Relaxed structures from a DFT study of a free-standing (111) film of 5 cation layers cut from non-polar orthorhombic (Pbcn) Hf0.5Zr0.5O2; indexed on a 4.9 × 5.7 × 5.2 Å cell, Hf and Zr in alternate planes, with 4 H2O taken up on each face per 48 Å² cell

They can include metastable forms, forms that only their symmetry keeps from distorting, and reference structures, such as a clean host or a free molecule. Many lattices were held, and may come from another functional. Learned potentials proposed many of the starting structures, and made any amorphous part.

A film (16 H, 10 Hf, 48 O and 10 Zr atoms), relaxed in r2SCAN+rVV10:
84
Lattice="7.185 0 0 -3.4089 6.7305 0 0 0 33.4" pbc="T T F"
H 1.754 1.515 6.997
O 2.144 2.08 7.668
H 1.462 2.748 7.97
H 3.527 2.811 8.613
H -0.722 4.75 8.675
H -2.249 4.68 8.834
O -1.506 5.333 8.823
O 0.676 3.691 9.029
H 1.092 4.556 9.195
H 1.985 1.418 9.257
O 4.082 3.188 9.312
H 5.462 2.006 9.418
O 6.18 1.532 9.889
O 1.8 1.309 10.221
O 0.691 6.037 10.422
Hf 0.392 2.829 10.913
O 3.903 5.613 10.962
Hf -1.234 6.128 10.955
Zr 5.682 0.056 11.341
Zr 3.965 3.477 11.336
O -1.183 4.038 11.34
O 1.972 3.696 11.858
O 4.275 1.606 12.082
O -0.03 1.405 12.335
O -1.04 6.384 12.941
O 1.836 6.182 13.292
O 4.072 4.103 13.433
Hf 3.808 0.928 13.972
O 0.115 3.72 14.032
Hf 2.095 4.283 13.99
O 2.214 2.152 14.317
Zr 0.205 1.548 14.35
Zr -1.498 4.91 14.379
O 5.389 1.797 14.914
O -2.926 6.411 15.105
O -0.067 6.232 15.391
O 2.367 4.481 15.983
O -1.946 4.281 16.315
O 0.306 2.185 16.459
Hf 5.51 2.376 17.007
Hf 3.803 5.758 17.011
O 3.524 1.819 17.053
O 5.618 0.247 17.363
Zr 1.909 3.004 17.406
Zr 0.191 6.382 17.409
O -1.806 6.62 17.966
O 0.476 4.501 18.128
O 3.344 4.327 18.423
O 5.767 2.577 19.016
O 1.449 2.363 19.343
O 3.709 0.292 19.501
Hf 0.019 3.827 20.026
Hf 1.74 0.482 20.089
O 3.528 6.654 20.106
Zr 3.635 4.49 20.422
O -1.554 5.079 20.376
Zr 5.314 1.104 20.453
O 1.61 4.714 20.948
O 3.847 2.603 21.139
O -0.446 2.436 21.481
O 1.962 0.646 22.11
O 4.826 0.465 22.363
O 3.71 5.133 22.551
Hf 1.697 5.268 23.008
Hf 3.404 1.991 23.06
O -0.301 4.78 23.133
Zr -0.298 2.645 23.503
O 1.803 3.198 23.466
Zr -1.912 5.935 23.575
O 4.972 2.836 23.934
O 0.11 0.757 24.272
O 2.963 0.623 24.574
H 6.541 0.298 24.732
O 1.886 5.901 24.947
H 3.721 0.172 24.999
O -2.056 5.229 25.544
H 2.172 5.233 25.595
O -0.125 3.383 25.681
H -0.804 4.106 25.794
H 2.932 2.832 26.041
H 0.73 3.701 26.005
H 3.775 4.116 26.108
H -2.016 5.93 26.204
O 2.921 3.727 26.403

A film (16 H, 10 Hf, 48 O and 10 Zr atoms), relaxed in r2SCAN+rVV10:
84
Lattice="7.185 0 0 -3.4089 6.7305 0 0 0 33" pbc="T T F"
H 3.499 0.379 7.014
O 3.953 0.863 7.71
H 3.868 2.63 8.317
H 1.488 3.893 8.316
H -0.619 4.668 8.335
H -2.195 4.697 8.383
O -1.404 5.289 8.421
H 4.035 0.225 8.462
H 5.923 1.545 8.593
O 0.618 3.544 8.551
H 2.207 1.458 8.928
O 3.779 3.427 8.865
O 6.129 1.554 9.533
O 1.844 1.303 9.812
O 0.704 6.114 9.977
Hf 0.431 2.847 10.453
O 3.931 5.621 10.566
Hf -1.224 6.104 10.558
Zr 3.997 3.459 10.891
O -1.15 4.04 10.924
Zr 5.702 0.036 10.971
O 1.987 3.718 11.43
O 4.285 1.614 11.689
O -0.028 1.419 11.897
O -1.019 6.382 12.534
O 1.848 6.187 12.901
O 4.086 4.111 13.011
Hf 3.809 0.934 13.573
O 0.125 3.724 13.62
Hf 2.112 4.271 13.57
Zr 0.203 1.555 13.92
O 2.215 2.153 13.898
Zr -1.491 4.906 13.971
O 5.396 1.807 14.5
O -2.916 6.42 14.686
O -0.065 6.234 14.986
O 2.379 4.479 15.563
O -1.941 4.284 15.904
O 0.314 2.189 16.039
O 3.53 1.824 16.634
Hf 5.52 2.378 16.594
Hf 3.807 5.763 16.591
O 5.623 0.25 16.947
Zr 1.914 3.008 16.993
Zr 0.195 6.386 17
O -1.803 6.624 17.554
O 0.481 4.503 17.714
O 3.347 4.334 18.008
O 5.772 2.578 18.603
O 1.454 2.367 18.929
O 3.712 0.296 19.089
Hf 0.023 3.829 19.613
Hf 1.742 0.485 19.675
O 3.531 6.657 19.694
Zr 5.318 1.107 20.041
Zr 3.639 4.493 20.006
O -1.55 5.081 19.961
O 1.614 4.717 20.533
O 3.851 2.606 20.725
O -0.441 2.438 21.067
O 1.965 0.649 21.695
O 4.831 0.467 21.95
O 3.713 5.135 22.136
Hf 3.407 1.993 22.646
Hf 1.7 5.27 22.594
O -0.298 4.781 22.715
Zr -0.295 2.645 23.09
O 1.806 3.199 23.052
Zr -1.908 5.936 23.158
O 4.975 2.838 23.52
O 0.113 0.757 23.858
O 2.966 0.624 24.159
H 6.545 0.297 24.318
O 1.889 5.9 24.533
H 3.724 0.173 24.585
O -2.052 5.229 25.126
H 2.177 5.231 25.18
O -0.121 3.386 25.264
H -0.8 4.108 25.378
H 2.935 2.828 25.622
H 0.734 3.703 25.588
H 3.779 4.111 25.69
H -2.014 5.931 25.785
O 2.926 3.722 25.986

A film (16 H, 10 Hf, 48 O and 10 Zr atoms), relaxed in r2SCAN+rVV10:
84
Lattice="7.185 0 0 -3.4089 6.7305 0 0 0 33.9" pbc="T T F"
H 1.751 1.521 7.016
O 2.143 2.087 7.684
H 1.461 2.753 7.99
H 3.525 2.813 8.629
H -0.724 4.748 8.695
O -1.508 5.331 8.844
H -2.252 4.678 8.855
O 0.674 3.691 9.051
H 1.087 4.557 9.219
H 1.985 1.421 9.276
O 4.081 3.188 9.33
H 5.461 2.006 9.435
O 6.179 1.532 9.906
O 1.799 1.309 10.24
O 0.689 6.036 10.439
Hf 0.39 2.829 10.934
O 3.902 5.612 10.979
Hf -1.236 6.128 10.973
Zr 5.68 0.054 11.356
Zr 3.963 3.476 11.353
O -1.185 4.037 11.36
O 1.971 3.696 11.876
O 4.274 1.604 12.098
O -0.032 1.402 12.353
O -1.042 6.383 12.959
O 1.833 6.179 13.307
O 4.07 4.099 13.451
Hf 3.81 0.926 13.988
O 0.115 3.717 14.047
Hf 2.094 4.281 14.009
O 2.215 2.15 14.331
Zr 0.209 1.544 14.368
Zr -1.498 4.906 14.395
O 5.391 1.793 14.93
O -2.928 6.405 15.12
O -0.067 6.228 15.406
O 2.363 4.474 16.004
O -1.949 4.274 16.331
O 0.311 2.188 16.475
Hf 5.513 2.37 17.022
Hf 3.801 5.742 17.025
O 3.524 1.82 17.07
O 5.623 0.241 17.366
Zr 1.909 3.002 17.438
Zr 0.205 6.377 17.42
O -1.804 6.621 17.965
O 0.466 4.499 18.15
O 3.332 4.331 18.455
O 5.773 2.554 19.031
O 1.449 2.37 19.376
O 3.713 0.303 19.508
Hf 1.732 0.462 20.059
Hf -0.006 3.827 20.052
O 3.513 6.658 20.127
O -1.588 5.065 20.371
Zr 5.311 1.112 20.48
Zr 3.589 4.508 20.469
O 1.56 4.753 20.974
O 3.865 2.621 21.178
O -0.469 2.446 21.512
O 2.017 0.62 22.059
O 4.835 0.504 22.42
O 3.649 5.115 22.583
Hf 3.321 1.924 23.023
Hf 1.617 5.289 23.053
O -0.35 4.794 23.228
O 1.784 3.173 23.385
Zr -0.245 2.593 23.543
Zr -2.044 6.017 23.631
O 4.888 2.768 24.111
O 0.16 0.807 24.179
O 2.933 0.596 24.626
H 4.727 3.559 24.713
H 3.71 0.121 24.998
O 1.652 5.618 25.07
O -2.388 5.029 25.408
H 2.476 5.817 25.531
H 0.725 4.185 25.626
O 0.13 3.397 25.675
H 2.045 1.192 26.08
H -1.721 4.77 26.054
H 0.623 2.698 26.199
O 1.476 1.449 26.837
H 0.851 0.717 26.884
